Relaxed surfaces of Cu2CdSiS4 (Pmn21)

Miller indices refer to the conventional cell with roughly a = 7.6 Å, b = 6.4 Å, c = 6.2 Å. A slab's termination, or an adsorbate's site, needn't be the most stable one. Unless it was free, the lattice is the bulk crystal's, which may come from another functional.

A (110) slab (6 Cd, 12 Cu, 24 S and 6 Si atoms), relaxed in r2SCAN+rVV10:
48
Lattice="6.2193 0 0 0 9.9254 0 0 0 28.1151" pbc="T T F"
S 3.652 0.32 7.147
S 0.914 7.644 7.644
Cd 5.99 9.826 7.79
Cu 3.018 8.309 8.077
S 3.879 3.589 8.325
Si 3.186 1.661 8.757
S 1.025 1.758 8.857
Cu 5.974 3.582 8.955
S 4.187 6.934 9.365
Si 0.109 7.079 9.532
S 0.936 5.163 9.949
Cu 3.225 4.952 10.025
Cu 0.007 0.762 10.662
S 3.951 0.956 10.656
S 0.616 8.487 11.082
Cd 3.16 8.495 11.119
Cd 0.041 4.314 12.182
S 3.737 4.361 12.178
Cu 3.129 2.163 12.436
S 0.864 1.928 12.491
Cu 0.034 7.785 13.179
S 3.982 7.676 13.384
Si 3.179 5.725 13.733
S 1.049 5.865 13.893
S 4.159 1.165 14.222
Si 0.069 1.305 14.383
S 0.872 9.279 14.731
Cu 3.144 9.17 14.936
S 3.974 5.102 15.624
Cu 0.019 4.866 15.679
S 0.627 2.669 15.938
Cd 3.15 2.716 15.933
Cd 0.05 8.46 16.997
S 3.725 8.468 17.034
S 0.842 6.074 17.459
Cu 3.117 6.268 17.453
Cu 0.115 2.078 18.09
S 4.046 1.867 18.167
Si 3.219 9.876 18.583
S 1.078 0.095 18.75
Cu 2.864 3.447 19.161
S 4.135 5.272 19.258
Si 0.076 5.369 19.358
S 0.769 3.441 19.79
Cu 6.128 8.646 20.038
Cd 2.881 7.129 20.325
S 4.024 9.311 20.471
S 0.542 6.71 20.969

A (010) slab (4 Cd, 8 Cu, 16 S and 4 Si atoms), relaxed in r2SCAN+rVV10:
32
Lattice="6.2193 0 0 0 7.5815 0 0 0 25.1555" pbc="T T F"
S 0.837 1.707 7.121
S 0.837 5.875 7.121
Cu 2.931 1.838 7.835
Cu 2.931 5.743 7.835
S 4.16 0 7.884
Si 0.099 0 8.152
Cd 0.117 3.791 8.364
S 3.776 3.791 8.509
S 0.594 0 10.257
Cd 3.143 0 10.281
Si 3.171 3.791 10.575
S 1.04 3.791 10.727
Cu 0.018 1.874 11.441
Cu 0.018 5.708 11.441
S 3.964 2.07 11.563
S 3.964 5.511 11.563
S 0.855 1.721 13.592
S 0.855 5.861 13.592
Cu 3.128 1.917 13.714
Cu 3.128 5.665 13.714
S 4.149 0 14.428
Si 0.062 0 14.581
Cd 0.033 3.791 14.874
S 3.703 3.791 14.899
S 0.666 0 16.646
Cd 3.227 0 16.791
Si 3.208 3.791 17.003
Cu 6.041 1.953 17.321
S 1.051 3.791 17.271
Cu 6.041 5.629 17.321
S 3.947 2.084 18.034
S 3.947 5.497 18.034

A (101) slab (12 Cd, 24 Cu, 48 S and 12 Si atoms), relaxed in r2SCAN+rVV10 with the first 36 atoms held:
96
Lattice="9.8061 0 0 0 12.8115 0 0 0 28.8053" pbc="T T F"
Cd 1.96 2.219 11.998
Cd 6.864 4.186 11.998
Cd 1.96 8.625 11.998
Cd 6.864 10.592 11.998
S 6.229 1.863 12.771
S 1.326 4.542 12.771
S 6.229 8.269 12.771
S 1.326 10.948 12.771
Cu 8.351 1.125 13.193
Cu 3.448 5.281 13.193
Cu 8.351 7.531 13.193
Cu 3.448 11.687 13.193
S 3.055 1.018 13.961
S 7.958 5.388 13.961
S 3.055 7.424 13.961
S 7.958 11.794 13.961
Si 4.876 2.044 14.421
Si 9.779 4.362 14.421
Si 4.876 8.45 14.421
Si 9.779 10.768 14.421
S 9.427 2.293 14.851
S 4.524 4.113 14.851
S 9.427 8.698 14.851
S 4.524 10.519 14.851
Cu 1.456 1.125 15.582
Cu 6.359 5.281 15.582
Cu 1.456 7.531 15.582
Cu 6.359 11.687 15.582
S 5.683 1.018 16.117
S 0.78 5.388 16.117
S 5.683 7.424 16.117
S 0.78 11.794 16.117
Cd 7.822 2.219 16.807
Cd 2.919 4.186 16.807
Cd 7.822 8.625 16.807
Cd 2.919 10.592 16.807
S 0.121 7.673 7.82
S 5.024 11.544 7.82
S 0.35 2.342 7.873
S 5.253 4.064 7.873
Cd 4.991 1.39 7.96
Cd 0.088 5.016 7.96
Cu 2.077 1.252 8.874
Cu 6.98 5.153 8.874
Cu 2.05 7.836 8.875
Cu 6.953 11.381 8.875
S 6.79 7.379 9.013
S 1.887 11.838 9.013
S 7.191 0.899 9.178
S 2.288 5.507 9.178
Si 8.674 8.166 9.505
Si 3.771 11.051 9.505
Si 8.911 2.071 9.577
Si 4.008 4.335 9.577
S 3.592 8.915 9.954
S 8.495 10.302 9.954
S 3.624 2.276 10.139
S 8.527 4.129 10.139
Cu 5.557 1.052 10.789
Cu 0.654 5.354 10.789
Cu 5.366 7.611 10.756
Cu 0.463 11.606 10.756
S 9.661 1.013 11.295
S 4.758 5.393 11.295
S 9.594 7.398 11.309
S 4.691 11.819 11.309
S 2.289 1.855 17.645
S 7.192 4.55 17.645
S 2.355 8.258 17.583
S 7.258 10.959 17.583
Cu 4.534 1.313 18.117
Cu 9.437 5.093 18.117
Cu 4.525 7.696 18.073
Cu 9.428 11.522 18.073
S 8.922 0.937 18.61
S 4.019 5.469 18.61
S 9.059 7.323 18.645
S 4.156 11.894 18.645
Si 0.9 1.993 19.301
Si 5.803 4.412 19.301
Si 1.034 8.331 19.273
Si 5.937 10.886 19.273
Cu 6.976 1.111 19.774
Cu 2.073 5.295 19.774
S 5.593 8.836 19.767
S 0.69 10.381 19.767
S 5.274 2.479 19.922
S 0.371 3.927 19.922
Cu 7.263 7.346 19.873
Cu 2.36 11.871 19.873
Cd 4.166 6.97 20.932
Cd 9.069 12.247 20.932
S 1.431 0.773 21.008
S 6.334 5.633 21.008
S 1.701 7.262 21
S 6.604 11.956 21

A (120) slab (8 Cd, 16 Cu, 32 S and 8 Si atoms), relaxed in r2SCAN+rVV10:
64
Lattice="6.2193 0 0 0 16.4607 0 0 0 27.1043" pbc="T T F"
S 0.923 15.772 7.159
S 3.658 1.965 7.458
Cu 3.031 16.301 7.759
Cd 5.98 1.327 7.989
S 0.879 12.631 8.502
S 4.196 14.544 8.462
Si 0.137 14.592 8.75
Cu 2.977 12.856 9.2
Si 3.179 2.759 9.395
S 1.017 2.837 9.517
S 3.879 4.722 9.578
S 0.847 8.892 10.082
Cu 5.986 4.573 10.161
Cd 0.125 11.266 10.495
S 3.791 11.338 10.623
Cu 2.935 9.272 10.726
S 0.599 15.518 10.654
Cd 3.16 15.532 10.665
Cu 0.006 1.297 10.91
S 3.942 1.483 10.975
Cu 3.205 5.553 11.589
S 0.923 5.846 11.55
S 4.17 7.643 11.565
Si 0.086 7.815 11.745
Si 3.184 12.19 12.505
Cu 0.034 14.294 12.504
S 1.052 12.254 12.629
S 3.977 14.164 12.679
S 0.861 1.931 12.984
Cu 3.134 2.157 13.024
Cd 0.053 4.347 13.412
S 3.734 4.33 13.444
S 0.624 8.639 13.66
Cd 3.163 8.621 13.692
Cu 0.025 10.811 14.08
S 3.971 11.038 14.121
S 0.868 15.265 14.425
S 4.162 0.714 14.475
Si 0.075 0.779 14.599
Cu 3.143 15.135 14.601
Si 3.196 5.154 15.359
S 1.061 5.326 15.54
Cu 0.095 7.416 15.515
S 4.033 7.123 15.554
S 0.833 11.486 16.129
Cu 3.116 11.671 16.194
Cu 6.045 3.697 16.379
Cd 0.05 13.897 16.439
S 3.709 13.911 16.45
S 0.681 1.63 16.481
Cd 3.235 1.702 16.61
Cu 2.877 8.396 16.944
S 3.957 4.076 17.022
S 0.769 8.246 17.526
S 4.127 10.132 17.587
Si 0.069 10.21 17.709
Cu 6.087 0.113 17.905
Si 3.247 14.837 18.355
S 3.989 0.338 18.602
S 1.086 14.886 18.642
Cd 2.871 11.642 19.115
Cu 6.14 13.129 19.345
S 0.548 11.003 19.646
S 4.033 13.657 19.946

A (001) slab (4 Cd, 8 Cu, 16 S and 4 Si atoms), relaxed in r2SCAN+rVV10 with the first 12 atoms held:
32
Lattice="6.4058 0 0 0 7.5815 0 0 0 26.6419" pbc="T T F"
Cd 4.186 0 12.409
Cu 1.125 1.908 12.39
Si 4.362 3.791 12.433
Cu 1.125 5.674 12.39
S 2.293 3.791 12.989
S 5.388 2.091 13.233
S 5.388 5.491 13.233
S 1.863 0 13.409
Si 2.044 0 15.543
Cu 5.281 1.883 15.5
Cd 2.219 3.791 15.519
Cu 5.281 5.699 15.5
S 1.915 0 7.062
Si 2.052 0 9.019
Cd 2.108 3.791 9.548
Cu 5.334 1.772 9.823
Cu 5.334 5.81 9.823
S 4.078 0 9.858
S 1.09 1.651 10.122
S 1.09 5.931 10.122
S 4.521 3.791 10.274
S 4.115 0 16.067
S 1.011 1.695 16.337
S 1.011 5.886 16.337
S 4.525 3.791 16.524
Cd 4.677 0 18.514
Cu 1.046 2.432 18.468
Cu 1.046 5.149 18.468
Si 4.394 3.791 18.69
S 5.46 2.116 19.518
S 2.437 3.791 19.503
S 5.46 5.466 19.518

A (012) slab (8 Cd, 16 Cu, 32 S and 8 Si atoms), relaxed in r2SCAN+rVV10 with the first 24 atoms held:
64
Lattice="7.5815 0 0 0 14.2413 0 0 0 25.2324" pbc="T T F"
Cu 1.883 1.012 10.754
Cu 5.699 1.012 10.754
S 0 2.324 10.782
S 3.791 2.121 11.348
S 2.091 8.404 11.558
S 5.491 8.404 11.558
Cu 1.908 6.108 11.736
Cu 5.674 6.108 11.736
Cd 3.791 12.253 12.232
Si 0 12.421 12.176
S 1.7 13.693 12.448
S 5.882 13.693 12.448
S 3.791 5.319 12.785
S 0 5.889 12.976
Cd 0 3.363 13.091
Si 3.791 3.215 13.189
Cu 1.883 9.49 13.551
Cu 5.699 9.49 13.551
S 0 10.802 13.58
S 3.791 10.6 14.146
S 2.091 2.641 14.356
S 5.491 2.641 14.356
Cu 1.908 0.345 14.534
Cu 5.674 0.345 14.534
S 3.791 2.589 7.19
S 0 3.408 7.323
S 0 8.334 7.621
Cd 0 1.132 8.02
Si 3.791 0.849 8.15
Cu 1.639 7.133 8.393
Cu 5.942 7.133 8.393
S 3.791 7.888 8.473
S 2.058 14.052 8.692
S 5.524 14.052 8.692
Si 0 4.012 9.325
Cd 3.791 3.905 9.435
Cu 1.978 12.011 9.494
Cu 5.604 12.011 9.494
S 1.701 5.26 9.661
S 5.881 5.26 9.661
Cd 0 8.791 10.044
S 3.791 10.967 9.996
S 0 11.484 10.248
Si 3.791 8.796 10.329
Si 0 6.499 15.034
S 1.759 7.741 15.133
S 5.823 7.741 15.133
Cd 3.791 6.089 15.249
S 3.791 13.831 15.512
S 0 0.235 15.726
Cd 0 11.903 15.91
Si 3.791 11.75 16.012
Cu 1.724 9.43 16.414
Cu 5.858 9.43 16.414
Cu 1.735 3.555 16.632
Cu 5.846 3.555 16.632
S 0 5.079 16.568
Cd 3.791 1.694 17.005
S 3.791 4.566 17.114
Si 0 1.725 17.235
S 2.099 11.342 17.281
S 5.483 11.342 17.281
S 1.694 1.994 18.394
S 5.888 1.994 18.394

A (011) slab (6 Cd, 12 Cu, 24 S and 6 Si atoms), relaxed in r2SCAN+rVV10 with the first 18 atoms held:
48
Lattice="7.5815 0 0 0 8.9282 0 0 0 27.7665" pbc="T T F"
Cu 1.908 5.954 11.652
Cu 5.674 5.954 11.652
S 0 2.061 11.932
Cu 1.883 0.806 12.316
Cu 5.699 0.806 12.316
S 3.791 2.046 12.533
S 3.791 5.534 12.895
S 0 6.135 12.898
Cd 0 3.771 13.799
Si 3.791 3.662 13.938
S 1.7 8.784 14.413
S 5.882 8.784 14.413
Si 0 7.491 14.554
Cd 3.791 7.349 14.66
S 2.091 3.483 15.226
S 5.491 3.483 15.226
Cu 1.908 1.358 16.114
Cu 5.674 1.358 16.114
S 0.003 6.917 7.168
S 3.787 6.495 8.124
S 3.969 1.029 8.329
Cu 1.885 1.435 8.256
Cu 1.475 5.84 8.329
Cu 6.101 5.839 8.316
S 7.402 1.93 8.353
Cd 7.542 8.372 9.188
Si 3.802 8.123 9.454
S 1.733 4.396 10.015
S 5.835 4.412 10.02
Cd 3.807 2.847 10.086
Si 7.566 3.144 10.078
S 2.073 8.084 10.754
S 5.512 8.074 10.775
S 7.566 6.405 16.418
Cu 1.88 5.125 16.842
Cu 5.651 5.165 16.808
S 3.758 6.42 17.042
S 3.803 0.894 17.27
S 0.003 1.526 17.277
Cd 0.114 8.117 18.343
Si 3.74 8.042 18.517
Cd 3.483 2.918 18.63
S 5.763 3.975 18.856
Si 0.011 2.777 19.039
S 1.517 4.313 18.991
Cu 5.769 5.996 19.481
S 2.127 8.016 19.804
S 5.507 8.09 19.752

A (113) slab (12 Cd, 24 Cu, 48 S and 12 Si atoms), relaxed in r2SCAN+rVV10 with the first 35 atoms held:
96
Lattice="9.9254 0 0 2.4773 15.9423 0 0 0 25.6608" pbc="T T F"
S 10.523 10.026 10.741
Cu 4.642 15.614 10.835
Cd 5.567 7.287 11.008
S 7.066 9.311 11.236
S 7.97 0.622 11.348
Si 11.084 14.521 11.346
Cu 1.951 6.061 11.506
S 3.194 8.005 11.597
Cu 7.556 13.347 11.796
S 9.684 6.592 11.931
Si 8.349 4.92 12.036
S 6.575 15.397 12.034
S 3.119 14.545 12.204
Cd 3.94 12.136 12.33
Cu 4.865 3.793 12.467
S 9.748 13.283 12.474
S 6.388 5.52 12.65
Cu 10.433 11.109 12.744
Cd 1.432 2.781 12.917
S 2.932 4.805 13.145
Si 6.949 10.016 13.254
S 6.313 12.059 13.257
Cu 7.742 1.555 13.415
S 8.985 3.5 13.506
Cu 3.422 8.841 13.705
S 5.55 2.087 13.84
Si 4.215 0.414 13.945
S 2.441 10.892 13.943
S 8.91 10.039 14.113
Cd 9.732 7.631 14.239
S 5.614 8.777 14.383
Cu 3.209 15.23 14.375
S 2.254 1.015 14.559
Cu 6.299 6.604 14.653
Cd 9.701 14.218 14.825
S 5.96 9.747 7.213
S 3.093 2.409 7.39
Cd 1.02 1.176 7.495
S 8.595 1.467 7.463
Si 6.828 8.151 8.083
S 2.31 8.569 8.131
S 7.979 15.619 8.096
S 8.907 7.999 8.188
Cu 10.253 15.584 8.291
S 5.68 6.395 8.457
Cu 3.551 6.802 8.561
S 4.581 14.683 8.648
Si 6.606 14.284 8.803
Cd 9.763 5.81 9.03
Si 2.835 3.097 9.333
Cu 3.316 12.973 9.266
S 11.144 13.795 9.294
S 2.23 5.175 9.391
Cu 5.948 10.047 9.421
Cu 6.304 4.559 9.472
Cu 9.157 1.756 9.663
Cd 9.493 11.974 9.68
S 7.051 12.445 9.67
Si 2.527 9.346 10.014
S 3.918 11.018 10.036
S 8.362 3.995 10.084
S 4.774 3.164 10.291
Cd 5.602 0.801 10.468
S 1.463 1.89 10.509
Cu 9.044 8.261 10.514
S 8.708 0.298 15.058
S 2.2 7.544 15.075
Si 2.702 5.455 15.211
S 7.286 14.832 15.311
Cu 6.149 12.725 15.434
Cu 9.164 4.258 15.676
S 3.95 13.505 15.744
S 4.739 5.299 15.892
S 8.222 6.543 15.911
Si 2.603 11.834 15.907
Cd 5.361 2.804 16.407
S 10.456 12.255 16.358
S 1.332 4.512 16.466
Cu 8.897 10.39 16.611
Cd 5.547 10.038 16.749
Cu 1.75 8.782 16.848
Si 8.462 1.079 17.114
S 7.791 3.093 17.052
S 7.201 11.781 17.133
Cd 4.711 15.704 17.095
Cu 4.997 0.072 17.192
Cu 1.925 2.575 17.265
Cu 5.396 6.774 17.265
Si 8.159 8.15 17.31
S 3.163 10.456 17.395
Cu 10.131 13.961 17.582
S 0.38 1.089 18.149
S 3.833 1.707 18.074
S 9.889 8.949 18.105
S 9.531 15.884 18.263
S 6.427 8.174 18.495
